Relaxed structures: F-43m CdS(110) on Fm-3m Cs2ZrCl6(110)

3 cells of CdS(110) on 1 of Cs2ZrCl6(110), with [1-1-2] along [1-10]; the film is strained by +1.6% and +1.6% in the plane and −1.8% along its normal. The learned potential PET-MAD placed the film on the substrate, for up to three pairs of terminations. DFT then relaxed up to 6 Å on each side of the interface, with the rest of the substrate held and the rest of the film rigid, and the same atoms of each slab alone.

The interface (33 Cd, 30 Cl, 10 Cs, 33 S and 5 Zr atoms), relaxed in r2SCAN+rVV10:
111
Lattice="7.2954 0 0 0 10.3173 0 0 0 53.76" pbc="T T F"
Cl 5.493 0.005 6.516
Cl 1.792 10.313 6.512
Zr 7.294 0.001 8.162
Cl -0.001 2.478 8.24
Cl 7.291 7.84 8.239
Cs 3.649 2.443 8.345
Cs 3.65 7.871 8.332
Cl 1.71 10.316 9.993
Cl 5.577 10.315 9.994
Cl 1.916 5.163 10.133
Cl 5.38 5.152 10.135
Cs 0.002 2.556 11.883
Cl 3.641 2.687 11.924
Zr 3.648 5.16 11.911
Cl 3.649 7.633 11.921
Cs 0.004 7.764 11.883
Cl 1.898 5.159 13.655
Cl 5.397 5.159 13.655
Cl 1.75 0 13.803
Cl 5.546 0 13.803
Zr 0 0 15.553
Cl 0 2.475 15.553
Cs 3.648 2.579 15.553
Cs 3.648 7.738 15.553
Cl 0 7.843 15.553
Cl 1.75 0 17.302
Cl 5.546 0 17.302
Cl 1.898 5.159 17.45
Cl 5.397 5.159 17.45
Cs 7.289 2.578 19.199
Cl 3.657 2.687 19.208
Zr 3.647 5.157 19.201
Cl 3.638 7.628 19.208
Cs 7.285 7.735 19.181
Cl 1.648 10.309 20.928
Cl 1.922 5.14 20.981
Cl 5.4 5.176 20.962
Cl 5.443 10.292 21.159
Cl 7.235 2.446 22.811
Cl 0.089 7.811 22.755
Zr 0.006 10.286 22.799
Cs 3.759 2.609 22.897
Cs 3.672 7.762 22.872
Cl 1.998 0.132 24.241
Cl 5.791 10.1 24.723
S 6.09 5.149 26.616
S 3.68 1.811 26.727
S 1.396 8.399 26.77
Cd 1.564 0.535 27.099
Cd 6.446 7.531 27.225
Cd 3.974 4.158 27.395
Cd 4.918 0.859 28.697
Cd 0.005 4.255 28.666
S 0.03 1.7 28.75
Cd 2.506 7.715 28.89
S 4.892 8.621 28.851
S 2.372 5.172 28.972
S 3.672 1.685 30.824
S 6.096 5.134 30.806
Cd 1.241 0.88 30.854
Cd 3.711 4.224 30.945
Cd 6.124 7.697 30.9
S 1.206 8.634 30.888
Cd 4.884 0.844 32.897
S 7.279 1.728 32.895
Cd 0.02 4.283 32.897
S 2.416 5.168 32.895
Cd 2.452 7.722 32.897
S 4.848 8.607 32.895
Cd 1.236 0.844 34.933
S 3.632 1.728 34.931
Cd 3.668 4.283 34.933
S 6.064 5.168 34.931
Cd 6.1 7.722 34.933
S 1.2 8.607 34.931
Cd 4.884 0.844 36.969
S 7.279 1.728 36.967
Cd 0.02 4.283 36.969
S 2.416 5.168 36.967
Cd 2.452 7.722 36.969
S 4.848 8.607 36.967
Cd 1.236 0.844 39.005
S 3.632 1.728 39.003
Cd 3.668 4.283 39.005
S 6.064 5.168 39.003
Cd 6.1 7.722 39.005
S 1.2 8.607 39.003
Cd 4.884 0.844 41.041
S 7.279 1.728 41.038
Cd 0.02 4.283 41.041
S 2.416 5.168 41.038
Cd 2.452 7.722 41.041
S 4.848 8.607 41.038
Cd 1.273 0.821 43.015
Cd 3.704 4.26 43.015
Cd 6.136 7.699 43.015
S 3.666 1.707 43.101
S 6.098 5.146 43.101
S 1.234 8.585 43.101
S 0.009 1.713 45.059
S 2.441 5.152 45.059
S 4.873 8.591 45.059
Cd 4.918 0.823 45.207
Cd 0.054 4.262 45.207
Cd 2.486 7.701 45.207
Cd 1.601 0.586 46.623
Cd 4.033 4.025 46.623
Cd 6.465 7.464 46.623
S 3.731 1.659 47.252
S 6.163 5.098 47.252
S 1.3 8.537 47.252

The strained slab of F-43m CdS(110) alone (33 Cd and 33 S atoms), relaxed in r2SCAN+rVV10:
66
Lattice="7.2954 0 0 0 10.3173 0 0 0 33.6" pbc="T T F"
S 3.719 1.66 6.516
S 6.149 5.098 6.516
S 1.286 8.539 6.518
Cd 1.59 0.586 7.145
Cd 4.021 4.024 7.145
Cd 6.454 7.463 7.145
Cd 4.909 0.82 8.562
Cd 0.045 4.258 8.563
Cd 2.477 7.698 8.563
S 0.001 1.71 8.71
S 2.432 5.15 8.711
S 4.865 8.589 8.71
S 3.66 1.704 10.668
S 6.091 5.143 10.669
S 1.227 8.581 10.669
Cd 1.266 0.817 10.753
Cd 3.698 4.256 10.752
Cd 6.129 7.695 10.753
Cd 4.876 0.842 12.73
S 7.271 1.726 12.728
Cd 0.012 4.281 12.73
S 2.408 5.165 12.728
Cd 2.444 7.72 12.73
S 4.84 8.604 12.728
Cd 1.228 0.842 14.765
S 3.624 1.726 14.763
Cd 3.66 4.281 14.765
S 6.055 5.165 14.763
Cd 6.092 7.72 14.765
S 1.192 8.604 14.763
Cd 4.876 0.842 16.801
S 7.271 1.726 16.799
Cd 0.012 4.281 16.801
S 2.408 5.165 16.799
Cd 2.444 7.72 16.801
S 4.84 8.604 16.799
Cd 1.228 0.842 18.837
S 3.624 1.726 18.835
Cd 3.66 4.281 18.837
S 6.055 5.165 18.835
Cd 6.092 7.72 18.837
S 1.192 8.604 18.835
Cd 4.876 0.842 20.873
S 7.271 1.726 20.871
Cd 0.012 4.281 20.873
S 2.408 5.165 20.871
Cd 2.444 7.72 20.873
S 4.84 8.604 20.871
Cd 1.264 0.819 22.848
Cd 3.696 4.258 22.848
Cd 6.128 7.697 22.848
S 3.658 1.705 22.934
S 6.09 5.144 22.934
S 1.226 8.583 22.934
S 0.001 1.711 24.892
S 2.433 5.15 24.892
S 4.865 8.589 24.892
Cd 4.91 0.82 25.04
Cd 0.046 4.26 25.04
Cd 2.478 7.699 25.04
Cd 1.593 0.583 26.456
Cd 4.025 4.022 26.456
Cd 6.457 7.461 26.456
S 3.723 1.657 27.084
S 6.155 5.096 27.084
S 1.291 8.535 27.084
